Relaxed point defects in Zr2N2Se (Immm)

Each is one defect in a periodic cell, named by the atoms that it adds and removes. Nearby atoms may have rearranged, and its site needn't be the most stable one. Unless it was free, the lattice is the bulk crystal's, which may come from another functional.

Zr in place of one Se atom (N24Se11Zr25, charge +2), loosely relaxed in r2SCAN:
60
Lattice="7.2503 -8.2467 0 9.0629 2.0617 -6.0161 9.0629 2.0617 6.0161" pbc="T T T"
Zr 12.678 -6.168 -3.892
Zr 9.031 -2.065 -3.926
Zr 12.678 -2.069 -3.937
Zr 16.285 -2.04 -3.911
Zr 12.672 2.087 -3.868
Zr 16.286 -6.163 -3.836
N 12.688 -4.127 -3.283
N 9.039 0.007 -3.3
N 12.655 0.006 -3.332
N 16.285 -4.094 -3.25
N 10.866 -2.103 -2.793
N 14.467 -2.05 -2.752
N 18.097 -1.992 -2.782
N 10.845 -6.163 -2.729
N 14.48 -6.177 -2.738
N 7.207 -2.039 -2.743
N 14.457 2.074 -2.733
N 10.839 2.076 -2.444
Zr 18.117 -4.018 -2.175
Zr 10.867 -0.067 -2.204
Zr 10.859 -4.087 -2.102
Zr 14.453 -4.093 -2.136
Zr 7.212 0.001 -2.141
Zr 14.477 -0.006 -2.145
Se 23.539 -4.152 0
Se 5.436 -4.13 0
Se 9.076 -4.1 0.002
Se 19.804 -4.089 -0.004
Se 12.79 -4.006 0
Se 16.235 -0.269 0.001
Se 9.041 -0.093 0.005
Se 1.762 0.032 0
Se 19.901 -0.042 -0.001
Se 5.391 0.064 0.001
Se 12.622 0.052 -0.002
Zr 10.692 2.08 0.001
Zr 10.866 -4.086 2.102
Zr 14.452 -4.089 2.137
Zr 7.208 -0.003 2.144
Zr 14.475 -0.004 2.145
Zr 18.105 -4.012 2.166
Zr 10.852 -0.06 2.207
N 10.822 2.08 2.439
N 10.851 -6.16 2.72
N 14.479 -6.176 2.731
N 7.206 -2.043 2.743
N 14.456 2.077 2.739
N 10.868 -2.102 2.784
N 14.467 -2.041 2.751
N 18.097 -1.992 2.788
N 12.692 -4.124 3.284
N 16.281 -4.087 3.254
N 9.033 0.004 3.309
N 12.653 0.013 3.329
Zr 16.284 -6.156 3.833
Zr 12.684 -6.164 3.891
Zr 9.024 -2.068 3.926
Zr 12.669 -2.058 3.933
Zr 16.278 -2.03 3.914
Zr 12.671 2.093 3.87

Zr in place of one Se atom (N24Se11Zr25, charge +4, atomic moments summing to 1.1 μB), loosely relaxed in r2SCAN:
60
Lattice="7.2503 -8.2467 0 9.0629 2.0617 -6.0161 9.0629 2.0617 6.0161" pbc="T T T"
Zr 12.665 -2.058 -3.977
Zr 12.682 -6.186 -3.9
Zr 9.009 -2.07 -3.941
Zr 16.275 -2.038 -3.941
Zr 12.671 2.061 -3.87
Zr 16.272 -6.169 -3.846
N 12.676 -4.124 -3.308
N 9.038 0.002 -3.292
N 12.638 -0.003 -3.329
N 16.294 -4.101 -3.244
N 14.464 -6.18 -2.764
N 10.861 -2.104 -2.815
N 14.46 -2.048 -2.797
N 18.101 -1.989 -2.815
N 10.844 -6.157 -2.701
N 7.2 -2.044 -2.747
N 14.443 2.064 -2.727
N 10.878 2.073 -2.375
Zr 14.403 -4.089 -2.197
Zr 18.148 -3.987 -2.229
Zr 10.845 -0.113 -2.213
Zr 10.857 -4.07 -2.087
Zr 7.185 -0.009 -2.143
Zr 14.482 -0.034 -2.148
Se 5.443 -4.419 -0.001
Se 23.526 -4.341 0.001
Se 12.867 -4.085 0
Se 19.769 -3.877 -0.002
Se 9.105 -3.755 0
Se 16.217 -0.517 0
Se 5.399 -0.123 0.001
Se 12.617 -0.055 0
Se 1.756 0.166 0.002
Se 19.876 0.2 0
Se 9.008 0.312 0.001
Zr 10.969 2.099 -0.006
Zr 10.861 -4.072 2.084
Zr 7.182 -0.01 2.144
Zr 14.481 -0.034 2.15
Zr 14.402 -4.089 2.198
Zr 18.142 -3.99 2.224
Zr 10.839 -0.108 2.212
N 10.871 2.074 2.388
N 10.847 -6.155 2.695
N 7.198 -2.044 2.748
N 14.443 2.065 2.731
N 14.463 -6.179 2.765
N 10.861 -2.101 2.81
N 14.46 -2.044 2.797
N 18.101 -1.99 2.812
N 16.292 -4.099 3.246
N 12.675 -4.122 3.308
N 9.035 0 3.293
N 12.637 -0.001 3.327
Zr 16.275 -6.169 3.844
Zr 12.684 -6.181 3.901
Zr 9.01 -2.07 3.938
Zr 16.273 -2.037 3.94
Zr 12.667 2.066 3.872
Zr 12.66 -2.05 3.976

Zr in place of one Se atom (N24Se11Zr25, charge +6), relaxed in r2SCAN:
60
Lattice="7.2503 -8.2467 0 9.0629 2.0617 -6.0161 9.0629 2.0617 6.0161" pbc="T T T"
Zr 9.175 -2.086 -3.993
Zr 12.762 -1.988 -3.984
Zr 9.184 2.053 -3.911
Zr 12.758 2.092 -3.855
Zr 12.923 -6.152 -3.708
N 16.382 -4.077 -3.367
N 9.115 0.01 -3.357
N 12.846 -4.05 -3.302
N 12.743 0.057 -3.273
N 10.995 -6.154 -2.887
N 7.366 -2.102 -2.818
N 10.963 -2.028 -2.804
N 18.22 -2.041 -2.771
N 14.589 -1.936 -2.835
N 10.907 2.095 -2.783
N 14.628 2.064 -2.757
N 14.549 -6.145 -2.258
Zr 10.959 -4.07 -2.189
Zr 18.114 -4.073 -2.226
Zr 14.603 -3.862 -2.226
Zr 7.379 -0.176 -2.2
Zr 10.971 -0.001 -2.162
Zr 14.562 0.034 -2.072
Zr 7.364 -4.026 -2.031
Zr 14.495 -6.145 0.006
Se 16.536 -4.191 -0.006
Se 9.296 -4.077 -0.006
Se 23.426 -4.11 -0.009
Se 12.932 -3.941 -0.012
Se 5.547 -3.678 -0.004
Se 20.055 -0.637 -0.003
Se 16.361 -0.167 -0.002
Se 1.852 -0.044 0.001
Se 5.51 0.108 -0.001
Se 9.069 0.061 -0.003
Se 12.681 0.305 -0.003
Zr 7.362 -4.03 2.023
Zr 14.562 0.031 2.065
N 14.542 -6.142 2.227
Zr 10.957 -4.069 2.177
Zr 18.117 -4.077 2.219
Zr 14.608 -3.859 2.206
Zr 7.383 -0.18 2.197
Zr 10.973 -0.001 2.159
N 7.368 -2.102 2.812
N 10.962 -2.026 2.798
N 18.22 -2.044 2.762
N 14.588 -1.935 2.828
N 10.91 2.095 2.787
N 14.629 2.061 2.75
N 10.993 -6.153 2.877
N 12.844 -4.05 3.282
N 12.743 0.056 3.271
N 16.377 -4.077 3.356
N 9.112 0.015 3.354
Zr 12.921 -6.147 3.691
Zr 9.191 2.06 3.917
Zr 12.76 2.093 3.852
Zr 9.176 -2.086 3.989
Zr 12.763 -1.99 3.976

Zr in place of one Se atom (N24Se11Zr25, charge -2), relaxed in r2SCAN:
60
Lattice="7.2503 -8.2467 0 9.0629 2.0617 -6.0161 9.0629 2.0617 6.0161" pbc="T T T"
Zr 16.301 -6.143 -3.878
Zr 9.082 -2.102 -3.934
Zr 12.675 -2.026 -3.903
Zr 16.287 -2 -3.908
Zr 12.405 2.098 -3.753
Zr 12.981 -6.194 -3.732
N 9.055 -0.044 -3.426
N 12.745 -4.099 -3.287
N 16.301 -4.008 -3.304
N 12.63 0.017 -3.28
N 7.291 -2.163 -2.772
N 10.864 -2.132 -2.779
N 14.486 -1.956 -2.763
N 18.113 -1.938 -2.777
N 10.931 -6.211 -2.709
N 14.446 2.11 -2.688
N 10.718 2.123 -2.273
N 14.659 -6.155 -2.246
Zr 10.923 -4.156 -2.163
Zr 14.49 -3.996 -2.097
Zr 18.131 -3.977 -2.075
Zr 7.304 -0.072 -2.099
Zr 10.807 -0.042 -2.137
Zr 14.427 0.068 -2.129
Zr 16.319 -6.101 -0.783
Se 5.453 -4.179 -0.029
Se 9.066 -4.191 -0.03
Se 23.543 -4.178 0.028
Se 12.707 -3.976 0.001
Se 19.917 -3.934 0.01
Se 9.073 -0.448 0.027
Se 16.297 -0.296 -0.022
Se 5.426 0.001 0.043
Se 1.799 0.071 0.033
Se 12.683 0.144 0.03
Se 19.951 0.103 -0.029
Zr 10.859 -4.062 2.109
Zr 14.491 -4.126 2.077
Zr 18.222 -4.148 2.103
Zr 14.537 -0.015 2.128
Zr 7.146 0.025 2.157
Zr 10.907 0.009 2.154
N 14.481 -6.167 2.712
N 14.506 -2.083 2.708
N 18.162 -2.128 2.7
N 10.887 -2.033 2.749
N 10.9 2.054 2.735
N 10.82 -6.115 2.752
N 7.219 -1.991 2.77
N 14.554 2.021 2.754
N 12.682 -4.108 3.247
N 16.323 -4.148 3.157
N 9.056 0.042 3.271
N 12.714 -0.006 3.289
Zr 16.354 -2.112 3.84
Zr 16.318 -6.17 3.864
Zr 12.624 -6.15 3.884
Zr 12.708 -2.051 3.877
Zr 9.032 -2.002 3.893
Zr 12.766 2.083 3.898

Zr in place of one Se atom (N24Se11Zr25, charge +3, atomic moments summing to 0.4 μB), loosely relaxed in r2SCAN:
60
Lattice="7.2503 -8.2467 0 9.0629 2.0617 -6.0161 9.0629 2.0617 6.0161" pbc="T T T"
Zr 12.666 -2.057 -3.96
Zr 12.68 -6.185 -3.897
Zr 9.024 -2.069 -3.929
Zr 16.283 -2.042 -3.919
Zr 12.68 2.064 -3.885
Zr 16.283 -6.169 -3.842
N 12.68 -4.127 -3.305
N 9.035 0.004 -3.298
N 12.65 0.002 -3.336
N 16.286 -4.099 -3.248
N 14.467 -6.181 -2.753
N 10.864 -2.101 -2.801
N 14.46 -2.049 -2.777
N 18.104 -1.992 -2.797
N 10.849 -6.164 -2.704
N 7.203 -2.043 -2.745
N 14.448 2.064 -2.731
N 10.852 2.071 -2.442
Zr 14.414 -4.09 -2.188
Zr 18.156 -4.025 -2.226
Zr 10.859 -0.073 -2.206
Zr 10.855 -4.071 -2.094
Zr 7.206 -0.005 -2.146
Zr 14.479 -0.02 -2.147
Se 5.445 -4.2 0
Se 23.515 -4.233 0
Se 9.099 -3.975 0.002
Se 12.858 -4.035 0
Se 19.747 -3.948 -0.003
Se 16.226 -0.404 0.001
Se 5.402 0.017 0
Se 12.622 -0.001 -0.003
Se 19.886 0.046 -0.002
Se 1.743 0.088 0
Se 9.026 0.069 0.003
Zr 10.839 2.081 0.002
Zr 10.859 -4.071 2.094
Zr 7.202 -0.008 2.148
Zr 14.477 -0.017 2.148
Zr 14.41 -4.087 2.191
Zr 18.144 -4.018 2.218
Zr 10.844 -0.065 2.208
N 10.838 2.077 2.442
N 10.854 -6.164 2.694
N 7.204 -2.045 2.745
N 14.448 2.068 2.736
N 14.465 -6.178 2.751
N 10.866 -2.098 2.789
N 14.458 -2.041 2.776
N 18.103 -1.992 2.805
N 16.282 -4.092 3.25
N 12.679 -4.123 3.309
N 9.031 0.003 3.306
N 12.645 0.01 3.334
Zr 16.282 -6.162 3.841
Zr 12.683 -6.181 3.896
Zr 9.02 -2.071 3.927
Zr 16.276 -2.034 3.922
Zr 12.678 2.072 3.886
Zr 12.657 -2.045 3.956

Zr in place of one Se atom (N24Se11Zr25, charge +1, atomic moments summing to 0.6 μB), loosely relaxed in r2SCAN:
60
Lattice="7.2503 -8.2467 0 9.0629 2.0617 -6.0161 9.0629 2.0617 6.0161" pbc="T T T"
Zr 12.677 -6.16 -3.894
Zr 9.035 -2.06 -3.918
Zr 12.676 -2.071 -3.917
Zr 16.284 -2.043 -3.897
Zr 12.664 2.086 -3.855
Zr 16.293 -6.163 -3.825
N 12.687 -4.126 -3.273
N 9.038 0.009 -3.288
N 12.655 0.006 -3.313
N 16.286 -4.092 -3.236
N 10.863 -2.104 -2.785
N 18.094 -1.988 -2.772
N 10.844 -6.163 -2.736
N 14.482 -6.176 -2.734
N 14.467 -2.051 -2.731
N 7.208 -2.039 -2.739
N 14.46 2.077 -2.734
N 10.836 2.083 -2.45
Zr 18.123 -4.019 -2.151
Zr 10.859 -0.06 -2.169
Zr 10.858 -4.092 -2.1
Zr 14.472 -4.106 -2.105
Zr 7.216 0.002 -2.127
Zr 14.474 0 -2.138
Se 5.433 -4.132 0.002
Se 9.047 -4.149 0.002
Se 19.847 -4.082 -0.006
Se 23.568 -4.147 0
Se 12.751 -4.003 0
Se 9.046 -0.21 0.006
Se 16.251 -0.246 0.002
Se 1.771 0.024 -0.001
Se 19.907 0.003 -0.001
Se 5.379 0.062 0
Se 12.628 0.096 -0.001
Zr 10.624 2.099 0
Zr 10.869 -4.089 2.098
Zr 14.469 -4.104 2.106
Zr 18.107 -4.014 2.134
Zr 7.212 -0.002 2.132
Zr 14.474 0.003 2.141
Zr 10.846 -0.055 2.176
N 10.822 2.086 2.442
N 10.852 -6.16 2.72
N 14.483 -6.177 2.73
N 7.205 -2.042 2.743
N 14.468 -2.044 2.731
N 14.46 2.081 2.739
N 10.868 -2.104 2.775
N 18.094 -1.991 2.78
N 16.282 -4.088 3.239
N 12.691 -4.125 3.276
N 9.036 0.005 3.299
N 12.654 0.012 3.312
Zr 16.291 -6.155 3.823
Zr 12.679 -6.156 3.893
Zr 9.028 -2.063 3.921
Zr 12.671 -2.059 3.915
Zr 16.276 -2.035 3.9
Zr 12.661 2.095 3.854

Zr in place of one Se atom (N24Se11Zr25, charge +5, atomic moments summing to 0.7 μB), loosely relaxed in r2SCAN:
60
Lattice="7.2503 -8.2467 0 9.0629 2.0617 -6.0161 9.0629 2.0617 6.0161" pbc="T T T"
Zr 9.17 -2.082 -3.976
Zr 12.767 -1.994 -3.971
Zr 9.177 2.048 -3.911
Zr 12.763 2.093 -3.858
Zr 12.916 -6.156 -3.732
N 16.388 -4.076 -3.379
N 9.123 0.006 -3.351
N 12.83 -4.06 -3.308
N 12.746 0.052 -3.28
N 10.99 -6.154 -2.882
N 7.357 -2.088 -2.813
N 10.965 -2.032 -2.792
N 14.588 -1.952 -2.826
N 18.216 -2.036 -2.773
N 10.908 2.091 -2.782
N 14.613 2.064 -2.746
N 14.58 -6.149 -2.376
Zr 10.962 -4.076 -2.182
Zr 18.111 -4.073 -2.241
Zr 14.592 -3.913 -2.228
Zr 7.368 -0.134 -2.197
Zr 10.971 -0.002 -2.165
Zr 14.566 0.028 -2.082
Zr 7.347 -4.023 -2.038
Zr 14.598 -6.135 -0.003
Se 9.286 -4.119 -0.005
Se 16.561 -4.145 -0.006
Se 23.426 -4.107 -0.006
Se 12.937 -3.947 -0.007
Se 5.536 -3.679 -0.002
Se 20.046 -0.582 -0.003
Se 1.849 -0.064 -0.002
Se 16.37 -0.125 -0.004
Se 9.085 -0.013 -0.005
Se 5.5 0.168 -0.002
Se 12.687 0.298 -0.004
Zr 7.351 -4.027 2.033
Zr 14.567 0.026 2.073
Zr 10.959 -4.073 2.173
Zr 18.109 -4.074 2.233
Zr 14.587 -3.909 2.216
Zr 7.366 -0.131 2.191
Zr 10.97 0 2.158
N 14.576 -6.145 2.36
N 14.614 2.063 2.742
N 7.36 -2.086 2.801
N 10.964 -2.029 2.786
N 18.216 -2.037 2.767
N 14.585 -1.95 2.824
N 10.907 2.093 2.779
N 10.99 -6.153 2.87
N 12.828 -4.056 3.297
N 9.121 0.01 3.345
N 12.745 0.053 3.274
N 16.383 -4.074 3.367
Zr 12.914 -6.152 3.72
Zr 9.178 2.057 3.906
Zr 12.765 2.094 3.85
Zr 9.166 -2.076 3.968
Zr 12.763 -1.99 3.966

Zr in place of one Se atom (N24Se11Zr25, charge -1, atomic moments summing to 0.6 μB), relaxed in r2SCAN:
60
Lattice="7.2503 -8.2467 0 9.0629 2.0617 -6.0161 9.0629 2.0617 6.0161" pbc="T T T"
Zr 16.308 -6.175 -3.897
Zr 9.059 -2.078 -3.937
Zr 12.644 -2.026 -3.932
Zr 12.844 -6.165 -3.784
Zr 16.295 -2.096 -3.788
Zr 12.519 2.106 -3.802
N 9.045 -0.008 -3.416
N 12.637 -4.095 -3.321
N 12.64 0.014 -3.293
N 16.308 -4.116 -2.853
N 7.272 -2.118 -2.762
N 10.837 -2.09 -2.776
N 14.447 -1.997 -2.769
N 18.156 -1.987 -2.754
N 10.9 -6.205 -2.701
N 14.487 2.082 -2.704
N 14.525 -6.141 -2.42
N 10.846 2.124 -2.432
Zr 10.841 -4.135 -2.157
Zr 7.27 -0.042 -2.112
Zr 10.832 -0.024 -2.136
Zr 14.448 0.047 -2.142
Zr 14.331 -3.977 -2.038
Zr 18.284 -3.968 -2.008
Zr 16.316 -5.914 -1.051
Se 5.475 -4.221 0.003
Se 9.03 -4.216 0.007
Se 23.564 -4.146 0.035
Se 12.661 -3.964 0.017
Se 9.073 -0.289 0.013
Se 16.302 -0.272 -0.031
Se 5.443 -0.017 0.032
Se 1.804 0.099 0.041
Se 12.677 0.11 0.01
Se 19.933 0.097 -0.035
Se 19.977 -3.989 0.054
Zr 18.178 -4.166 2.105
Zr 10.899 -4.073 2.11
Zr 14.511 -4.141 2.074
Zr 7.201 0 2.143
Zr 10.91 0.013 2.145
Zr 14.519 -0.012 2.116
N 14.492 -6.185 2.734
N 10.917 -6.131 2.721
N 14.513 -2.079 2.701
N 18.131 -2.108 2.688
N 10.9 -2.037 2.743
N 14.535 2.041 2.743
N 7.233 -2.063 2.752
N 10.906 2.05 2.771
N 16.322 -4.149 3.177
N 12.708 -4.107 3.269
N 9.061 0.02 3.273
N 12.718 -0.005 3.285
Zr 16.33 -2.095 3.846
Zr 12.692 -6.157 3.887
Zr 16.319 -6.18 3.87
Zr 12.719 -2.057 3.887
Zr 9.056 -2.027 3.882
Zr 12.75 2.081 3.913

Zr in place of one Se atom (N24Se11Zr25, charge -3, atomic moments summing to 0.5 μB), loosely relaxed in r2SCAN:
60
Lattice="7.2503 -8.2467 0 9.0629 2.0617 -6.0161 9.0629 2.0617 6.0161" pbc="T T T"
Zr 16.3 -6.15 -3.875
Zr 9.088 -2.117 -3.938
Zr 12.687 -2.028 -3.896
Zr 16.283 -1.973 -3.943
Zr 13.029 -6.194 -3.685
Zr 12.365 2.098 -3.734
N 16.291 -3.994 -3.405
N 9.051 -0.06 -3.424
N 12.771 -4.096 -3.274
N 12.626 0.013 -3.283
N 7.295 -2.176 -2.769
N 10.869 -2.142 -2.792
N 14.505 -1.938 -2.769
N 18.088 -1.918 -2.791
N 10.952 -6.213 -2.709
N 14.42 2.13 -2.716
N 14.687 -6.155 -2.182
Zr 10.945 -4.162 -2.166
Zr 14.436 0.101 -2.155
N 10.686 2.121 -2.226
Zr 14.547 -3.988 -2.094
Zr 18.07 -3.968 -2.107
Zr 7.32 -0.084 -2.083
Zr 10.799 -0.047 -2.135
Zr 16.32 -6.091 -0.72
Se 9.071 -4.199 -0.054
Se 5.424 -4.18 -0.05
Se 12.687 -3.913 0.001
Se 19.866 -3.918 0
Se 9.098 -0.475 0.016
Se 16.302 -0.274 -0.035
Se 5.402 -0.046 0.037
Se 1.814 0.067 0.038
Se 19.961 0.096 -0.039
Se 12.694 0.162 0.027
Se 23.513 -4.199 0.063
Zr 14.519 -4.209 2.068
Zr 18.233 -4.159 2.112
Zr 10.857 -4.065 2.101
Zr 10.913 0.02 2.148
Zr 14.546 -0.029 2.126
Zr 7.17 0.097 2.128
N 10.778 -6.113 2.732
N 14.512 -2.112 2.684
N 18.164 -2.137 2.698
N 10.877 -2.023 2.73
N 7.219 -1.947 2.743
N 14.576 2.012 2.757
N 10.926 2.053 2.766
N 14.447 -6.158 2.878
N 16.335 -4.171 3.163
N 12.649 -4.116 3.242
N 12.727 -0.014 3.277
N 9.065 0.064 3.26
Zr 12.711 -2.073 3.844
Zr 16.349 -2.131 3.826
Zr 12.572 -6.151 3.91
Zr 16.332 -6.172 3.908
Zr 9.022 -1.987 3.87
Zr 12.789 2.073 3.893
